Relaxed point defects in SbP3In4 (I-42m)

Each is one defect in a periodic cell, named by the atoms that it adds and removes. Nearby atoms may have rearranged, and its site needn't be the most stable one. Unless it was free, the lattice is the bulk crystal's, which may come from another functional.

In in place of one Sb atom (In25P18Sb5, charge +2), relaxed in r2SCAN+rVV10:
48
Lattice="3.0228 -9.0685 -6.027 3.0228 9.0685 -6.027 9.0685 -3.0228 6.027" pbc="T T T"
P 5.995 3.047 -8.983
P 6.08 -3.084 -8.928
P 9.106 -0.091 -8.945
In 4.577 -4.713 -7.56
In 7.492 -1.472 -7.497
In 4.627 1.44 -7.531
P 12.167 -0.193 -6.062
Sb 9.021 2.97 -6.116
P 5.891 -6.241 -5.993
P 6.05 -0.003 -6.012
Sb 9.01 -3.148 -5.924
In 4.633 -1.446 -4.496
In 7.327 -4.773 -4.402
In 10.645 -1.46 -4.443
In 7.447 1.423 -4.433
In 4.631 4.653 -4.439
In 4.563 -7.578 -4.19
In 13.501 -4.67 -4.169
P 3.022 0.019 -3.096
P 9.069 -6.084 -3.019
P 6.01 -3.032 -3.021
P 9.081 0.016 -3.036
P 6.032 3.04 -3.011
P 12.079 -2.979 -2.936
In 10.448 -10.546 -1.878
In 1.578 -1.658 -1.877
In 7.74 -7.73 -1.575
In 10.442 -4.453 -1.58
In 4.377 -4.364 -1.58
In 7.66 -1.606 -1.641
In 4.412 1.604 -1.606
In 10.498 1.626 -1.609
In 7.629 4.482 -1.592
Sb 6.102 0.06 -0.065
Sb 12.062 -6.064 -0.021
P 9.038 -3.014 -0.039
P 2.887 -2.901 -0.034
Sb 12.085 0.051 0.002
P 9.208 3.183 -0.039
In 10.489 -7.739 1.506
In 7.593 -4.471 1.453
In 10.475 -1.596 1.501
In 4.42 -1.521 1.478
In 7.712 1.711 1.507
P 9.01 -6.104 2.86
P 5.952 -3.068 2.856
P 9.068 0.021 2.924
In 9.052 -3.003 5.96

In in place of one Sb atom (In25P18Sb5, charge +4), relaxed in r2SCAN+rVV10:
48
Lattice="3.0228 -9.0685 -6.027 3.0228 9.0685 -6.027 9.0685 -3.0228 6.027" pbc="T T T"
P 6.092 -3.019 -8.991
P 9.073 -0.034 -9.008
P 6.001 3.016 -9.002
In 4.61 -4.594 -7.538
In 7.455 -1.386 -7.541
In 4.639 1.397 -7.549
P 6.009 -6.091 -6.048
Sb 9.017 -3.054 -6.009
P 6.043 0.007 -5.999
P 12.083 -0.034 -5.984
Sb 3.037 3.026 -6.019
Sb 9.06 3.005 -6.027
P 6.045 6.043 -5.958
In 10.623 -1.454 -4.459
In 7.416 -4.658 -4.426
In 4.654 -1.418 -4.444
In 7.453 1.416 -4.44
In 4.61 4.606 -4.424
In 4.793 -7.293 -4.231
In 13.325 -4.813 -4.126
P 9.061 -0.009 -3.055
P 9.074 -6.037 -3.022
P 6.029 -3.028 -3.014
P 12.086 -2.97 -2.995
P 3.046 0.059 -3.034
P 6.038 3.014 -3.029
In 10.377 -10.221 -1.753
In 1.888 -1.733 -1.736
In 7.683 -7.633 -1.578
In 4.456 -4.426 -1.57
In 10.468 -4.435 -1.584
In 7.669 -1.622 -1.633
In 10.489 1.506 -1.607
In 4.468 1.614 -1.563
In 7.557 4.455 -1.597
In 11.035 4.985 -1.02
P 9.123 3.07 -0.066
Sb 12.07 -6 0.019
P 9.09 -2.987 -0.047
Sb 6.112 0.013 -0.041
In 7.683 -4.414 1.458
In 10.487 -1.614 1.539
In 4.467 -1.529 1.543
In 10.521 -7.667 1.551
In 7.644 1.623 1.594
P 9.057 -5.98 3.039
P 6.108 -3.036 3.022
P 9.147 0.033 2.989

In in place of one Sb atom (In25P18Sb5, charge -2), loosely relaxed in r2SCAN+rVV10:
48
Lattice="3.0228 -9.0685 -6.027 3.0228 9.0685 -6.027 9.0685 -3.0228 6.027" pbc="T T T"
P 6.016 -3.065 -9.05
In 7.465 -1.442 -7.665
In 4.618 1.404 -7.651
In 4.632 -4.675 -7.619
P 6.051 -0.022 -6.079
P 6.024 6 -6.061
P 6.055 -6.061 -6.025
Sb 9.071 -3.028 -6.045
P 12.066 0.003 -6.041
In 4.562 -7.536 -4.528
In 7.461 -4.643 -4.467
In 13.545 -4.594 -4.525
In 4.631 -1.417 -4.492
In 10.684 -1.423 -4.455
In 7.448 1.395 -4.476
In 4.606 4.616 -4.469
P 3.033 -0.034 -3.051
P 6.048 -9.063 -3.03
P 9.057 -6.056 -3.017
P 3.034 -6.05 -3.027
P 12.053 -3.06 -3.013
P 6.037 -3.033 -3.035
P 9.05 -0.018 -3.024
P 6.034 3.003 -3.04
P 12.088 2.993 -3.035
In 7.641 -7.68 -1.585
In 4.417 -4.448 -1.593
In 10.46 -4.443 -1.563
In 7.629 -1.617 -1.577
In 4.411 1.595 -1.608
In 10.467 1.611 -1.593
In 7.656 4.431 -1.613
In 10.516 -10.538 -1.529
In 1.541 -1.568 -1.534
Sb 6.038 -6.05 -0.015
Sb 12.079 -6.08 -0.012
P 9.029 -3.041 0.014
Sb 6 -0.023 -0.007
Sb 12.065 -0.034 -0.019
P 9.032 3.004 -0.021
In 12.071 6.034 -0.027
In 7.634 1.604 1.546
In 10.457 -7.689 1.583
In 7.619 -4.456 1.61
In 4.373 -1.648 1.561
In 10.455 -1.621 1.599
P 6.007 -3.005 2.985
P 9.028 0.013 2.988

In in place of one Sb atom (In25P18Sb5, charge +1, atomic moments summing to 0.5 μB), relaxed in r2SCAN+rVV10:
48
Lattice="3.0228 -9.0685 -6.027 3.0228 9.0685 -6.027 9.0685 -3.0228 6.027" pbc="T T T"
In 6.034 0.001 -12.011
P 6.043 -3.061 -8.98
P 9.093 -0.047 -8.975
P 6.034 3.032 -8.999
In 4.604 -4.681 -7.574
In 7.469 -1.456 -7.56
In 4.63 1.411 -7.581
Sb 9.03 2.979 -6.105
P 5.901 6.151 -6.06
P 5.993 -6.127 -6.002
Sb 9.038 -3.086 -5.971
P 12.187 -0.169 -6.046
P 6.046 -0.012 -6.026
In 4.635 -1.44 -4.484
In 7.399 -4.702 -4.413
In 10.671 -1.457 -4.438
In 7.448 1.413 -4.449
In 4.603 4.647 -4.447
In 4.608 -7.524 -4.333
In 13.495 -4.648 -4.333
P 3.027 0.024 -3.083
P 8.984 5.995 -3.127
P 9.066 -6.082 -3.005
P 6.02 -3.026 -3.014
P 12.07 -3.023 -2.961
P 9.075 0.003 -3.039
P 6.03 3.034 -3.033
In 10.49 -10.582 -1.814
In 1.534 -1.593 -1.819
In 7.728 -7.738 -1.571
In 10.453 -4.458 -1.568
In 4.373 -4.371 -1.583
In 7.656 -1.606 -1.62
In 4.419 1.62 -1.603
In 10.466 1.619 -1.596
In 7.625 4.443 -1.583
Sb 12.069 -6.068 -0.002
P 9.038 -3.023 -0.025
Sb 6.051 0.016 -0.046
Sb 12.089 0.026 -0.029
P 9.096 3.071 -0.015
In 7.597 -4.471 1.485
In 4.391 -1.56 1.516
In 10.479 -1.595 1.51
In 7.652 1.639 1.536
In 10.499 -7.724 1.551
P 9.008 -6.097 2.902
P 9.073 0.005 2.956

In in place of one Sb atom (In25P18Sb5, charge +3, atomic moments summing to 0.5 μB), relaxed in r2SCAN+rVV10:
48
Lattice="3.0228 -9.0685 -6.027 3.0228 9.0685 -6.027 9.0685 -3.0228 6.027" pbc="T T T"
P 9.039 -0.041 -9.046
P 5.99 2.994 -9.049
P 6.119 -3.056 -8.931
In 4.622 -4.642 -7.53
In 7.503 -1.408 -7.525
In 4.638 1.434 -7.538
P 5.936 -6.178 -6.006
Sb 9.012 -3.091 -5.959
P 6.057 0.01 -6.012
P 12.065 -0.034 -6.003
Sb 3.041 3.05 -5.992
Sb 9.066 2.998 -6.034
P 6.082 6.028 -5.993
In 4.658 -1.422 -4.466
In 4.489 -7.601 -4.438
In 7.357 -4.722 -4.424
In 10.635 -1.457 -4.441
In 7.458 1.415 -4.434
In 4.641 4.636 -4.417
In 13.521 -4.648 -4.102
P 9.069 -6.046 -3.022
P 6.029 -3.029 -3.021
P 9.073 0.001 -3.032
P 3.061 0.063 -3.045
P 6.056 3.031 -3.016
P 12.075 -2.962 -2.943
In 10.366 -10.249 -1.764
In 1.918 -1.745 -1.754
In 7.644 -7.661 -1.623
In 4.454 -4.48 -1.628
In 10.455 -4.447 -1.573
In 7.657 -1.611 -1.617
In 10.495 1.546 -1.585
In 4.46 1.644 -1.561
In 7.591 4.478 -1.583
In 11.146 5.09 -0.94
Sb 12.069 -6.026 0.013
P 9.076 -2.99 -0.033
Sb 6.127 0.062 -0.032
P 9.221 3.178 -0.037
In 7.647 -4.395 1.487
In 10.482 -1.609 1.545
In 4.462 -1.515 1.532
In 10.485 -7.662 1.567
In 7.699 1.695 1.58
P 9.053 -5.957 3.044
P 6.049 -3.003 2.99
P 9.128 0.039 2.983

In in place of one Sb atom (In25P18Sb5, charge -1, atomic moments summing to 0.6 μB), relaxed in r2SCAN+rVV10:
48
Lattice="3.0228 -9.0685 -6.027 3.0228 9.0685 -6.027 9.0685 -3.0228 6.027" pbc="T T T"
In 6.031 -0.021 -12.021
P 6.006 -3.051 -9.047
P 9.08 -0.004 -9.031
In 4.633 -4.66 -7.601
In 7.458 -1.446 -7.648
In 4.625 1.397 -7.642
P 6.05 -0.023 -6.067
P 5.967 6.067 -6.059
P 6.063 -6.05 -6.02
Sb 9.064 -3.034 -6.032
P 12.131 -0.066 -6.03
In 4.604 -7.518 -4.501
In 13.497 -4.6 -4.495
In 4.642 -1.43 -4.49
In 7.443 1.397 -4.47
In 4.59 4.628 -4.465
In 7.461 -4.645 -4.444
In 10.68 -1.438 -4.445
P 3.049 -0.004 -3.069
P 12.064 2.99 -3.055
P 9.011 6.019 -3.063
P 3.043 -6.053 -3.013
P 9.06 -6.065 -3.001
P 12.044 -3.057 -2.991
P 6.036 -3.029 -3.021
P 9.057 -0.009 -3.032
P 6.029 3.017 -3.048
In 1.534 -1.537 -1.657
In 10.509 -10.574 -1.647
In 7.68 -7.711 -1.576
In 4.394 -4.414 -1.589
In 10.454 -4.447 -1.552
In 7.639 -1.609 -1.586
In 4.421 1.614 -1.6
In 10.455 1.613 -1.586
In 7.636 4.413 -1.589
Sb 6.025 -6.068 -0.042
Sb 12.075 -6.074 -0.001
P 9.028 -3.033 0.01
Sb 6.007 -0.02 -0.014
Sb 12.077 -0.016 -0.038
P 9.022 2.991 -0.003
In 10.484 -7.696 1.591
In 7.61 -4.47 1.565
In 4.375 -1.622 1.558
In 10.473 -1.61 1.564
In 7.621 1.59 1.562
P 9.057 -0.001 2.991

In in place of one P atom (In25P17Sb6, charge +2), relaxed in r2SCAN+rVV10:
48
Lattice="3.0228 -9.0685 -6.027 3.0228 9.0685 -6.027 9.0685 -3.0228 6.027" pbc="T T T"
P 5.968 -3.144 -9.303
In 4.53 1.421 -8.186
In 7.436 -1.468 -8.125
In 4.672 -4.582 -7.629
Sb 8.88 -2.84 -6.133
Sb 3.295 -2.719 -6.058
In 5.773 -0.159 -6.135
Sb 3.13 2.725 -6.096
P 6.071 -5.933 -6.008
Sb 15.034 -2.993 -6.02
P 6.008 5.991 -6.038
Sb 8.884 2.751 -5.928
In 10.63 -1.271 -4.65
In 4.661 -7.426 -4.571
In 13.401 -4.685 -4.589
In 4.634 4.478 -4.561
In 7.493 -4.553 -4.418
In 7.341 1.238 -4.091
In 4.635 -1.454 -3.841
P 11.893 -3.063 -3.288
P 6.104 -9.026 -3.183
P 3.059 -5.962 -3.194
P 9.087 -6.001 -3.011
P 12.085 2.966 -3.003
P 9.03 6.031 -3.007
P 9.118 -0.138 -2.908
P 5.98 3.043 -2.928
P 6.107 -3.17 -2.761
P 2.928 0.037 -2.771
In 10.488 -10.459 -1.652
In 7.618 -7.612 -1.634
In 10.476 -4.371 -1.581
In 10.546 1.497 -1.561
In 7.591 4.488 -1.559
In 4.382 -4.588 -1.472
In 1.491 -1.657 -1.485
In 4.43 1.654 -1.452
In 7.735 -1.702 -1.419
P 9.144 -8.942 -0.101
P 9.006 2.94 -0.095
Sb 6.078 -0.016 0.011
P 9.04 -3.178 0.146
In 10.574 -7.466 1.452
In 4.462 -1.673 1.504
In 7.511 -4.595 1.631
In 10.47 -1.693 1.64
In 7.65 1.602 1.605
P 9.114 0.031 3.007

In in place of one P atom (In25P17Sb6, charge +4), relaxed in r2SCAN+rVV10:
48
Lattice="3.0228 -9.0685 -6.027 3.0228 9.0685 -6.027 9.0685 -3.0228 6.027" pbc="T T T"
P 6.035 -3.057 -9.033
P 9.021 -0.075 -9
In 5.09 3.993 -8.034
In 4.632 -4.703 -7.652
In 7.393 -1.473 -7.579
In 4.198 0.983 -7.274
Sb 3.142 -2.996 -6.058
P 12.017 -0.055 -6.09
P 6.083 -6.009 -6.031
Sb 9.055 -3.016 -6.028
Sb 15 -3.033 -6.022
P 6.059 -0.017 -5.986
Sb 9.102 2.919 -5.991
In 4.943 -7.797 -4.774
In 7.526 -4.657 -4.434
In 13.497 -4.716 -4.418
In 4.642 -1.392 -4.364
In 10.614 -1.397 -4.45
In 7.408 1.436 -4.389
In 4.684 4.637 -4.352
P 11.993 -3.097 -3.094
P 6.191 -2.943 -3.064
P 9.074 -6.107 -3.035
P 9.08 0.041 -3.03
P 3.057 0.064 -3.008
P 6.086 3.056 -2.967
P 9.082 6.021 -2.994
In 7.63 -7.684 -1.675
In 10.489 -10.446 -1.638
In 10.442 -4.516 -1.595
In 1.618 -1.479 -1.596
In 7.744 -1.542 -1.552
In 4.486 1.648 -1.572
In 10.407 1.649 -1.595
In 7.672 4.47 -1.533
In 4.915 -4.069 -1.275
P 9.09 -3.057 -0.021
P 2.979 -3.002 -0.027
Sb 6.023 -0.034 -0.014
P 9.048 3.02 0.008
Sb 12.037 0.076 0.059
In 10.175 -7.332 1.158
In 7.638 1.579 1.534
In 7.628 -4.402 1.559
In 10.418 -1.685 1.626
In 4.477 -1.622 1.636
P 9.064 0 2.972
P 9.083 -6.024 3.05

In in place of one P atom (In25P17Sb6, charge -2), loosely relaxed in r2SCAN+rVV10:
48
Lattice="3.0228 -9.0685 -6.027 3.0228 9.0685 -6.027 9.0685 -3.0228 6.027" pbc="T T T"
P 9.052 -0.057 -9.075
P 6.018 -3.031 -9.046
In 4.607 -4.624 -7.583
In 7.44 -1.424 -7.611
In 4.624 1.274 -7.574
P 6.133 -6.057 -6.137
Sb 9.067 -3.027 -6.028
Sb 3.019 2.976 -6.015
P 6.034 -0.101 -5.944
In 4.745 -7.46 -4.521
In 7.437 -4.636 -4.457
In 10.7 -1.394 -4.473
In 7.501 1.399 -4.5
In 4.62 4.638 -4.47
In 13.493 -4.6 -4.448
In 4.639 -1.51 -4.386
P 6.1 3.029 -3.075
In 3.016 -6.052 -3.035
P 9.028 -6.072 -3.032
P 12.01 -3.059 -3.017
P 3.042 -0.019 -3.004
P 9.122 0.039 -3.02
P 9.079 6.053 -2.977
P 6.132 -3.014 -2.943
In 4.514 1.609 -1.653
In 7.539 -7.648 -1.637
In 10.436 -4.461 -1.598
In 1.605 -1.618 -1.563
In 7.735 -1.568 -1.581
In 10.536 1.633 -1.568
In 7.655 4.43 -1.575
In 10.461 -10.468 -1.535
In 4.434 -4.344 -1.522
P 8.967 -9.027 -0.095
Sb 6.067 -5.993 0.015
Sb 12.039 -6.04 0
P 9.079 -3.019 0.022
Sb 0.014 0.004 -0.013
Sb 6.055 -0.017 -0.006
P 9.069 3.015 0.005
P 3.031 -2.951 0.079
In 10.335 -7.644 1.549
In 7.644 -4.406 1.61
In 4.467 -1.61 1.642
In 10.481 -1.602 1.622
In 7.645 1.604 1.579
P 9.042 -5.977 3.011
P 9.04 -0.003 3.036

In in place of one P atom (In25P17Sb6, charge +1, atomic moments summing to 0.5 μB), loosely relaxed in r2SCAN+rVV10:
48
Lattice="3.0228 -9.0685 -6.027 3.0228 9.0685 -6.027 9.0685 -3.0228 6.027" pbc="T T T"
P 5.967 -3.128 -9.239
In 7.369 -1.379 -8.058
In 4.62 1.317 -8.079
In 4.625 -4.607 -7.624
P 6.06 -5.988 -6.063
Sb 8.839 -2.844 -6.108
Sb 3.19 2.762 -6.071
Sb 15.038 -3.019 -6.02
Sb 3.072 -2.948 -6.037
Sb 9.017 2.911 -5.966
P 6.016 5.997 -6.027
In 5.999 0.001 -5.944
In 4.648 -7.428 -4.571
In 10.595 -1.342 -4.584
In 13.404 -4.695 -4.55
In 4.657 4.515 -4.499
In 7.436 -4.591 -4.441
In 4.538 -1.512 -4.127
In 7.531 1.426 -4.125
P 6.093 -9.029 -3.175
P 3.038 -6.001 -3.165
P 11.921 -3.083 -3.216
P 9.056 -6.016 -3.037
P 12.077 2.968 -2.988
P 9.043 6.038 -3.005
P 6.038 -3.134 -2.866
P 9.146 -0.09 -2.885
P 2.934 -0.008 -2.863
P 6.027 3.069 -2.899
In 10.491 -10.47 -1.638
In 7.621 -7.634 -1.632
In 10.458 -4.424 -1.575
In 4.382 -4.551 -1.511
In 1.525 -1.653 -1.506
In 7.674 -1.687 -1.509
In 10.572 1.51 -1.512
In 4.429 1.602 -1.531
In 7.598 4.529 -1.52
P 9.067 -9.038 -0.084
P 9.007 2.952 -0.07
Sb 6.064 -0.024 -0.009
P 9.053 -3.1 0.075
In 10.457 -7.595 1.49
In 4.462 -1.664 1.516
In 7.602 -4.508 1.622
In 10.49 -1.664 1.604
In 7.63 1.598 1.592
P 9.094 0.01 2.983

In in place of one P atom (In25P17Sb6, charge +3, atomic moments summing to 0.5 μB), relaxed in r2SCAN+rVV10:
48
Lattice="3.0228 -9.0685 -6.027 3.0228 9.0685 -6.027 9.0685 -3.0228 6.027" pbc="T T T"
P 6.028 -3.073 -9.03
P 9.034 -0.068 -8.928
In 5.992 3.078 -8.926
In 4.624 -4.687 -7.609
In 7.396 -1.498 -7.559
In 4.343 1.104 -7.491
Sb 3.051 3.09 -6.068
P 6.06 -6.029 -5.981
Sb 9.046 -3.051 -5.996
Sb 3.08 -3.041 -5.977
Sb 15.001 -2.998 -5.986
P 6.028 -0.019 -6.006
P 12.025 -0.013 -6.003
Sb 9.026 3.039 -6.007
In 4.864 -7.733 -4.617
In 13.483 -4.714 -4.417
In 7.47 -4.634 -4.385
In 4.615 -1.37 -4.368
In 10.619 -1.432 -4.423
In 7.412 1.438 -4.427
In 4.666 4.636 -4.418
P 9.032 -6.107 -2.986
P 11.95 -3.174 -3.04
P 6.158 -2.905 -3.011
P 3.02 0.071 -2.987
P 9.084 0.058 -3.036
P 6.056 3.051 -2.989
P 12.012 3.158 -2.95
P 9.035 6.093 -2.95
In 10.477 -10.402 -1.603
In 7.597 -7.644 -1.568
In 1.601 -1.507 -1.572
In 4.472 1.642 -1.568
In 10.448 1.644 -1.585
In 10.373 -4.525 -1.517
In 7.732 -1.504 -1.545
In 7.653 4.453 -1.549
In 4.635 -4.097 -1.435
P 9.072 -2.997 0.016
P 2.966 -2.917 0.047
Sb 6.036 0.017 0.021
P 9.046 3.013 0.003
In 10.159 -7.357 1.404
In 7.577 -4.314 1.575
In 4.452 -1.578 1.615
In 10.503 -1.585 1.567
In 7.644 1.62 1.583
P 9.074 0.017 2.987

In in place of one P atom (In25P17Sb6, charge -1, atomic moments summing to 0.5 μB), loosely relaxed in r2SCAN+rVV10:
48
Lattice="3.0228 -9.0685 -6.027 3.0228 9.0685 -6.027 9.0685 -3.0228 6.027" pbc="T T T"
P 6.023 -3.041 -9.051
P 9.077 -0.062 -9.053
In 4.639 -4.658 -7.598
In 7.426 -1.418 -7.626
In 4.505 1.321 -7.631
P 6.163 -6.07 -6.132
P 11.999 0.004 -6.062
Sb 3.035 -9.055 -6.025
Sb 3.021 -3.079 -5.984
Sb 9.044 -3.027 -6.045
P 6.01 -0.027 -6.03
In 4.789 -7.48 -4.533
In 13.5 -4.622 -4.452
In 10.666 -1.446 -4.452
In 7.49 1.405 -4.516
In 4.634 4.631 -4.468
In 7.451 -4.64 -4.448
In 4.658 -1.45 -4.425
P 6.105 3.026 -3.077
P 9.033 -6.092 -3.018
In 3.093 -6.041 -3.022
P 11.982 -3.127 -3.009
P 6.162 -2.961 -2.985
P 3.051 -0.019 -3.004
P 9.115 0.038 -3.037
P 12.042 3.089 -2.976
P 9.088 6.049 -2.969
In 4.538 1.595 -1.652
In 7.558 -7.655 -1.608
In 4.445 -4.219 -1.561
In 1.606 -1.596 -1.557
In 7.755 -1.563 -1.571
In 10.494 1.622 -1.551
In 7.649 4.435 -1.579
In 10.472 -10.467 -1.536
In 10.43 -4.524 -1.548
Sb 6.023 -5.979 -0.035
P 9.086 -3.04 0.026
Sb 6.071 -0.026 -0.002
Sb 12.06 -0.031 0.033
P 9.053 3.023 0.007
P 3.022 -2.93 0.087
In 10.277 -7.595 1.563
In 7.62 -4.418 1.588
In 4.485 -1.608 1.646
In 10.474 -1.623 1.634
In 7.65 1.6 1.582
P 9.046 -0.007 3.035

Sb in place of one In atom (In23P18Sb7, charge -2), loosely relaxed in r2SCAN+rVV10:
48
Lattice="3.0228 -9.0685 -6.027 3.0228 9.0685 -6.027 9.0685 -3.0228 6.027" pbc="T T T"
P 6.013 -3.002 -9.069
P 9.244 -0.201 -8.889
In 4.566 -4.691 -7.739
In 4.632 1.457 -7.636
In 7.511 -1.54 -7.54
P 6.143 -5.965 -6.27
P 6.081 0.024 -6.084
Sb 3.062 -3.078 -6.034
P 5.993 6.12 -5.978
Sb 3.244 -8.798 -5.869
P 12.147 -0.058 -5.947
Sb 8.934 -3.202 -5.819
In 13.624 -4.497 -4.553
In 10.632 -1.46 -4.47
In 4.668 -1.407 -4.518
In 7.509 1.457 -4.508
In 4.613 4.649 -4.435
In 7.214 -4.899 -4.121
Sb 5.114 -7.045 -4.032
P 2.998 -0.071 -3.098
P 6.064 3.013 -3.063
P 2.906 -5.864 -2.952
P 12.115 -3.012 -3.033
P 6.017 -2.916 -2.964
P 9.075 0.031 -3.034
P 9.061 5.994 -2.99
P 9.181 -6.105 -2.939
In 4.408 1.56 -1.726
In 10.558 -4.443 -1.561
In 4.367 -4.311 -1.55
In 7.654 -1.537 -1.556
In 10.477 1.645 -1.598
In 10.514 -10.582 -1.531
In 7.773 -7.741 -1.53
In 1.513 -1.51 -1.511
In 7.578 4.459 -1.531
Sb 6.068 -6.02 -0.105
P 9.062 -3.032 -0.036
Sb 12.07 0.008 0
Sb 6.02 0.064 -0.008
P 9.114 3.085 -0.01
In 7.692 1.651 1.54
In 10.416 -7.576 1.61
In 7.617 -4.433 1.561
In 4.503 -1.643 1.591
In 10.468 -1.63 1.563
P 8.985 -0.063 2.936
P 9.028 -5.969 3.025

Sb in place of one In atom (In23P18Sb7, charge -4), loosely relaxed in r2SCAN+rVV10:
48
Lattice="3.0228 -9.0685 -6.027 3.0228 9.0685 -6.027 9.0685 -3.0228 6.027" pbc="T T T"
P 6.092 -2.951 -9.147
P 9.274 -0.18 -8.991
P 5.587 3.539 -8.671
In 4.712 -4.671 -7.851
In 7.643 -1.558 -7.591
In 4.542 1.431 -7.612
P 5.859 -6.312 -6.354
P 6.078 -0.044 -6.159
P 12.144 -0.148 -5.98
Sb 8.833 -3.367 -5.813
Sb 3.719 -8.376 -5.599
In 13.856 -4.336 -4.744
In 4.595 -1.425 -4.594
In 7.503 1.416 -4.599
In 10.585 -1.573 -4.548
In 4.678 4.647 -4.467
In 6.788 -5.265 -4.21
Sb 4.628 -7.059 -3.095
P 9.036 -6.134 -3.096
P 12.129 -3.06 -3.118
P 5.982 -3.014 -3.104
P 2.981 -0.102 -3.117
P 9.08 -0.023 -3.114
P 6.156 3.02 -3.116
In 4.434 1.601 -1.841
In 10.478 -4.468 -1.705
In 7.651 -1.623 -1.678
In 10.488 1.624 -1.67
In 7.824 -7.824 -1.573
In 4.345 -4.11 -1.466
In 7.646 4.496 -1.537
In 10.75 -10.626 -1.395
In 1.371 -1.424 -1.389
Sb 6.011 -6.074 -0.271
Sb 12.11 -6.137 -0.171
P 9.025 -3.086 -0.085
Sb 6.034 0.026 -0.13
Sb 12.014 0.004 0.046
P 9.19 3.105 -0.035
P 3.024 -2.82 0.173
In 7.692 1.641 1.443
In 10.367 -7.563 1.487
In 7.553 -4.558 1.5
In 10.401 -1.668 1.566
In 4.685 -1.646 1.687
P 8.983 -0.021 2.931
P 9.024 -5.982 2.954
P 6.229 -3.084 3.097

Sb in place of one In atom (In23P18Sb7, charge -6), loosely relaxed in r2SCAN+rVV10:
48
Lattice="3.0228 -9.0685 -6.027 3.0228 9.0685 -6.027 9.0685 -3.0228 6.027" pbc="T T T"
P 6.099 -3.011 -9.098
P 5.068 4.093 -8.475
In 5.131 -5.181 -7.907
In 4.823 1.458 -7.821
In 7.477 -1.367 -7.654
Sb 3.296 -3.213 -6.337
P 12.094 -0.063 -6.081
Sb 8.999 -3.116 -6.047
P 6.028 -0.038 -5.991
Sb 3.082 2.916 -6
Sb 3.398 -8.96 -5.91
P 5.807 -6.402 -5.641
In 13.66 -4.535 -4.565
In 7.354 -4.816 -4.476
In 4.605 -1.529 -4.47
In 10.671 -1.476 -4.488
In 7.515 1.362 -4.477
In 4.736 4.659 -4.491
Sb 4.104 -6.848 -3.465
P 5.953 -8.948 -3.086
P 12.115 -3.037 -3.084
P 6.132 2.98 -3.074
P 9.11 -6.081 -3.044
P 6.12 -3.074 -3.039
P 2.984 -0.163 -3.024
P 9.117 -0.056 -3.029
In 4.519 -4.562 -1.69
In 4.172 1.796 -1.723
In 7.655 -7.709 -1.641
In 10.582 -4.503 -1.59
In 7.662 -1.629 -1.58
In 10.578 1.552 -1.611
In 7.677 4.403 -1.613
In 10.627 -10.615 -1.471
In 1.574 -1.836 -1.543
Sb 5.993 0.095 -0.168
Sb 6.149 -6.062 0.04
P 9.099 -3.058 -0.03
P 3.246 -3.041 0.041
P 9.149 3.019 -0.032
In 10.427 -7.431 1.294
In 7.658 1.582 1.513
In 7.556 -4.29 1.617
In 10.494 -1.649 1.646
In 4.446 -1.459 1.617
P 8.921 -5.966 2.881
P 8.989 -0.054 2.979
P 6.002 -2.923 3.06

Sb in place of one In atom (In23P18Sb7, charge -1, atomic moments summing to 0.5 μB), relaxed in r2SCAN+rVV10:
48
Lattice="3.0228 -9.0685 -6.027 3.0228 9.0685 -6.027 9.0685 -3.0228 6.027" pbc="T T T"
P 6.032 -3.006 -9.069
P 9.179 -0.181 -8.966
P 5.869 3.141 -8.975
In 4.59 -4.64 -7.716
In 7.469 -1.489 -7.569
In 4.586 1.413 -7.586
P 6.111 -5.995 -6.218
P 6.059 0.004 -6.046
P 12.11 -0.016 -5.974
Sb 9.046 -3.084 -5.943
Sb 3.245 -8.824 -5.82
In 13.6 -4.516 -4.512
In 4.633 -1.426 -4.49
In 7.5 1.429 -4.481
In 7.384 -4.722 -4.376
In 10.671 -1.422 -4.427
In 4.641 4.648 -4.437
Sb 5.059 -7.036 -4.027
P 3.009 -0.039 -3.063
P 9.087 -6.1 -3.006
P 6.017 -3.003 -3.013
P 12.087 -3.036 -3.013
P 9.073 0.015 -3.009
P 6.088 3.027 -3.048
P 9.124 6.024 -2.964
In 4.448 1.579 -1.698
In 7.693 -7.731 -1.568
In 10.486 -4.469 -1.589
In 4.37 -4.392 -1.576
In 7.64 -1.596 -1.585
In 10.481 1.634 -1.574
In 7.653 4.446 -1.56
In 10.549 -10.524 -1.485
In 1.562 -1.511 -1.485
Sb 6.055 -6.037 -0.066
Sb 12.091 -6.087 -0.015
P 3.016 -2.984 0.031
P 9.06 -3.036 -0.029
Sb 6.029 0.02 -0.022
Sb 12.07 0.011 0.031
P 9.113 3.071 0.015
In 7.671 1.626 1.545
In 10.391 -7.57 1.612
In 7.637 -4.435 1.569
In 4.522 -1.671 1.599
In 10.458 -1.623 1.576
P 9.013 -0.03 2.976
P 9.039 -5.963 3.062

Sb in place of one In atom (In23P18Sb7, charge -3, atomic moments summing to 0.5 μB), relaxed in r2SCAN+rVV10:
48
Lattice="3.0228 -9.0685 -6.027 3.0228 9.0685 -6.027 9.0685 -3.0228 6.027" pbc="T T T"
P 6.077 -2.938 -9.118
P 9.357 -0.294 -8.907
P 5.693 3.389 -8.851
In 4.711 -4.673 -7.821
In 4.571 1.448 -7.624
In 7.618 -1.567 -7.537
P 5.838 -6.315 -6.341
P 6.083 -0.015 -6.135
P 12.15 -0.051 -5.919
Sb 8.849 -3.346 -5.773
Sb 3.434 -8.627 -5.695
In 13.691 -4.432 -4.634
In 4.618 -1.438 -4.589
In 7.512 1.427 -4.569
In 10.595 -1.53 -4.545
In 4.655 4.677 -4.463
In 6.845 -5.256 -4.26
Sb 4.758 -7.249 -3.189
P 9.041 -6.135 -3.093
P 5.977 -3.054 -3.107
P 12.099 -3.033 -3.083
P 3.015 -0.05 -3.144
P 9.088 -0.007 -3.091
P 6.157 3.061 -3.126
In 4.44 1.672 -1.83
In 10.462 -4.467 -1.697
In 7.635 -1.637 -1.694
In 7.827 -7.797 -1.562
In 10.492 1.631 -1.633
In 4.328 -4.25 -1.536
In 1.563 -1.403 -1.453
In 7.619 4.53 -1.533
In 10.637 -10.528 -1.437
Sb 6.055 -6.056 -0.192
Sb 12.11 -6.107 -0.172
Sb 6.041 0.049 -0.167
P 9.028 -3.068 -0.087
Sb 12.039 0.009 0.042
P 9.138 3.097 -0.041
P 3.032 -2.878 0.091
In 10.388 -7.459 1.55
In 7.591 -4.486 1.547
In 10.397 -1.644 1.549
In 7.673 1.629 1.457
In 4.676 -1.639 1.584
P 8.987 -0.01 2.935
P 9.053 -5.903 3.06
P 6.17 -3.04 3.08
